Relaxed point defects in HgGaSbTe (R3m)

Each is one defect in a periodic cell, named by the atoms that it adds and removes. Nearby atoms may have rearranged, and its site needn't be the most stable one. Unless it was free, the lattice is the bulk crystal's, which may come from another functional.

One interstitial Pd atom (Ga12Hg12PdSb12Te12, charge +2), relaxed in r2SCAN+rVV10:
49
Lattice="-8.8442 2.5531 -7.4033 -2.211 -8.9358 -7.4033 -11.0552 1.2765 7.4033" pbc="T T T"
Sb -11.046 -6.37 -12.117
Ga -11.043 -3.825 -11.311
Te -11.03 -3.784 -8.675
Te -6.51 -3.773 -8.665
Te -4.392 -7.694 -8.64
Te -15.387 -3.9 -8.607
Te -8.834 0.029 -8.646
Hg -8.715 -5.032 -7.625
Hg -17.61 -5.13 -7.368
Hg -15.372 -1.243 -7.381
Hg -11.01 -1.212 -7.408
Hg -13.013 -5.16 -7.303
Sb -9.034 -5.187 -4.891
Sb -17.697 -5.091 -4.659
Sb -4.395 -5.099 -4.717
Sb -19.897 -1.278 -4.667
Sb -15.483 -1.263 -4.673
Sb -11.072 -1.29 -4.694
Sb -6.631 -1.252 -4.704
Sb -13.292 2.57 -4.682
Sb -13.325 -5.11 -4.617
Ga -15.517 -6.4 -3.858
Ga -6.553 -6.362 -3.876
Ga -4.433 -2.553 -3.908
Ga -17.681 -2.539 -3.885
Ga -13.265 -2.541 -3.86
Ga -8.81 -2.502 -3.878
Ga -15.474 1.292 -3.858
Ga -11.008 1.304 -3.892
Ga -6.63 1.292 -3.905
Ga -11.127 -6.416 -3.836
Pd -7.906 -4.571 -2.674
Te -4.41 -2.551 -1.273
Te -11.065 1.276 -1.263
Te -6.578 1.28 -1.27
Te -10.959 -6.334 -1.228
Te -13.243 -2.544 -1.238
Te -8.852 -2.44 -1.207
Te -15.462 1.276 -1.236
Hg -13.142 -7.606 -0.032
Hg -15.39 -3.88 -0.025
Hg -11.011 -3.771 0.026
Hg -13.245 0.005 0.017
Hg -4.357 -0.014 0.011
Hg -17.672 0.055 -0.006
Hg -8.763 0.239 0.087
Sb -13.29 -0.005 2.727
Sb -8.887 -0.03 2.776
Ga -11.094 -1.29 3.538

One interstitial Pd atom (Ga12Hg12PdSb12Te12, charge +4), relaxed in r2SCAN+rVV10:
49
Lattice="-8.8442 2.5531 -7.4033 -2.211 -8.9358 -7.4033 -11.0552 1.2765 7.4033" pbc="T T T"
Sb -11.055 -6.373 -12.017
Ga -11.033 -3.791 -11.284
Te -4.435 -7.622 -8.718
Te -11.051 -3.851 -8.652
Te -15.456 -3.803 -8.652
Te -6.653 -3.838 -8.671
Te -8.823 -0.031 -8.716
Hg -17.656 -5.065 -7.424
Hg -13.259 -5.13 -7.438
Hg -8.812 -5.08 -7.367
Hg -21.985 -5.031 -7.317
Hg -11.023 -1.418 -7.312
Hg -15.516 -1.319 -7.31
Sb -17.695 -5.101 -4.713
Sb -13.27 -5.106 -4.725
Sb -8.879 -5.121 -4.663
Sb -4.445 -5.127 -4.657
Sb -19.89 -1.29 -4.718
Sb -6.669 -1.278 -4.666
Sb -15.464 -1.271 -4.618
Sb -11.066 -1.287 -4.614
Sb -13.28 2.561 -4.641
Ga -15.467 -6.381 -3.95
Ga -11.091 -6.407 -3.911
Ga -6.66 -6.372 -3.868
Ga -17.675 -2.554 -3.898
Ga -13.268 -2.585 -3.862
Ga -8.849 -2.576 -3.863
Ga -4.425 -2.55 -3.927
Ga -15.493 1.29 -3.87
Ga -11.06 1.281 -3.885
Ga -6.599 1.28 -3.884
Te -11.056 -6.395 -1.277
Te -4.454 -2.564 -1.298
Te -11.09 1.257 -1.26
Te -6.677 1.304 -1.253
Te -13.247 -2.598 -1.242
Te -8.796 -2.564 -1.243
Te -15.49 1.307 -1.248
Pd -2.212 -1.276 -0.81
Hg -10.997 -3.84 -0.029
Hg -15.466 -3.716 0.048
Hg -17.573 -0.037 0.041
Hg -13.281 -0.018 -0.022
Hg -8.872 -0.007 -0.031
Hg -4.553 0.102 0.057
Sb -13.279 -0.01 2.688
Sb -8.846 -0.008 2.681
Ga -11.047 -1.281 3.454

One interstitial Pd atom (Ga12Hg12PdSb12Te12), relaxed in r2SCAN+rVV10:
49
Lattice="-8.8442 2.5531 -7.4033 -2.211 -8.9358 -7.4033 -11.0552 1.2765 7.4033" pbc="T T T"
Sb -11.079 -6.34 -12.042
Ga -11.077 -3.779 -11.261
Te -4.386 -7.831 -8.669
Te -15.476 -3.97 -8.656
Te -6.61 -3.995 -8.634
Te -11.087 -3.708 -8.624
Te -8.624 -0.064 -8.599
Hg -4.369 -5.326 -7.387
Hg -17.696 -5.175 -7.37
Hg -13.159 -5.142 -7.385
Hg -8.931 -5.025 -7.372
Hg -6.443 -1.572 -7.274
Hg -15.523 -1.549 -7.29
Hg -11.023 -1.075 -7.341
Sb -17.731 -5.05 -4.655
Sb -8.895 -5.067 -4.653
Sb -4.455 -5.076 -4.677
Sb -13.299 -5.048 -4.67
Sb -19.923 -1.231 -4.666
Sb -6.637 -1.254 -4.597
Sb -15.513 -1.24 -4.602
Sb -11.068 -1.214 -4.635
Sb -13.305 2.596 -4.642
Ga -15.513 -6.314 -3.892
Ga -11.102 -6.337 -3.854
Ga -6.666 -6.332 -3.883
Ga -17.734 -2.506 -3.855
Ga -13.275 -2.504 -3.871
Ga -4.388 -2.512 -3.877
Ga -15.527 1.334 -3.863
Ga -8.858 -2.521 -3.836
Ga -11.076 1.337 -3.838
Ga -6.657 1.322 -3.843
Pd -2.189 -2.532 -2.567
Te -11.037 -6.386 -1.227
Te -13.27 -2.673 -1.245
Te -8.775 -2.59 -1.206
Te -4.612 -2.562 -1.181
Te -15.52 1.22 -1.232
Te -10.995 1.242 -1.214
Te -6.633 1.333 -1.213
Hg -13.228 -0.105 -0.185
Hg -10.961 -3.838 0.026
Hg -8.738 -0.039 0.033
Hg -4.431 0 0.042
Hg -19.792 3.748 0.049
Sb -13.302 0.15 2.554
Sb -8.898 0.044 2.743
Ga -11.1 -1.224 3.503

One interstitial Pd atom (Ga12Hg12PdSb12Te12, charge +1, atomic moments summing to 0.6 μB), relaxed in r2SCAN+rVV10:
49
Lattice="-8.8442 2.5531 -7.4033 -2.211 -8.9358 -7.4033 -11.0552 1.2765 7.4033" pbc="T T T"
Sb -11.059 -6.375 -12.116
Ga -11.059 -3.83 -11.313
Te -11.017 -3.779 -8.677
Te -6.496 -3.767 -8.672
Te -4.385 -7.688 -8.643
Te -15.357 -3.908 -8.605
Te -8.83 0.029 -8.645
Hg -8.698 -5.03 -7.626
Hg -17.591 -5.116 -7.376
Hg -15.391 -1.252 -7.396
Hg -11.012 -1.215 -7.391
Hg -12.996 -5.17 -7.3
Sb -9.025 -5.188 -4.898
Sb -17.709 -5.093 -4.664
Sb -4.415 -5.103 -4.703
Sb -19.908 -1.283 -4.669
Sb -15.484 -1.266 -4.686
Sb -11.068 -1.288 -4.676
Sb -6.641 -1.262 -4.695
Sb -13.293 2.565 -4.674
Sb -13.324 -5.111 -4.616
Ga -15.528 -6.391 -3.864
Ga -6.599 -6.368 -3.888
Ga -4.437 -2.551 -3.906
Ga -17.686 -2.539 -3.893
Ga -13.274 -2.542 -3.867
Ga -8.829 -2.534 -3.887
Ga -15.484 1.283 -3.865
Ga -11.033 1.297 -3.89
Ga -6.645 1.287 -3.909
Ga -11.126 -6.411 -3.848
Pd -7.875 -4.553 -2.664
Te -4.404 -2.547 -1.268
Te -11.059 1.274 -1.255
Te -6.572 1.282 -1.273
Te -10.947 -6.33 -1.233
Te -13.237 -2.548 -1.242
Te -8.842 -2.415 -1.202
Te -15.459 1.282 -1.239
Hg -13.132 -7.602 -0.032
Hg -15.385 -3.877 -0.009
Hg -10.992 -3.765 0.021
Hg -13.248 -0.001 0.015
Hg -4.354 -0.007 0.016
Hg -17.668 0.057 0.001
Hg -8.763 0.25 0.097
Sb -13.288 0 2.728
Sb -8.888 -0.026 2.785
Ga -11.099 -1.296 3.536
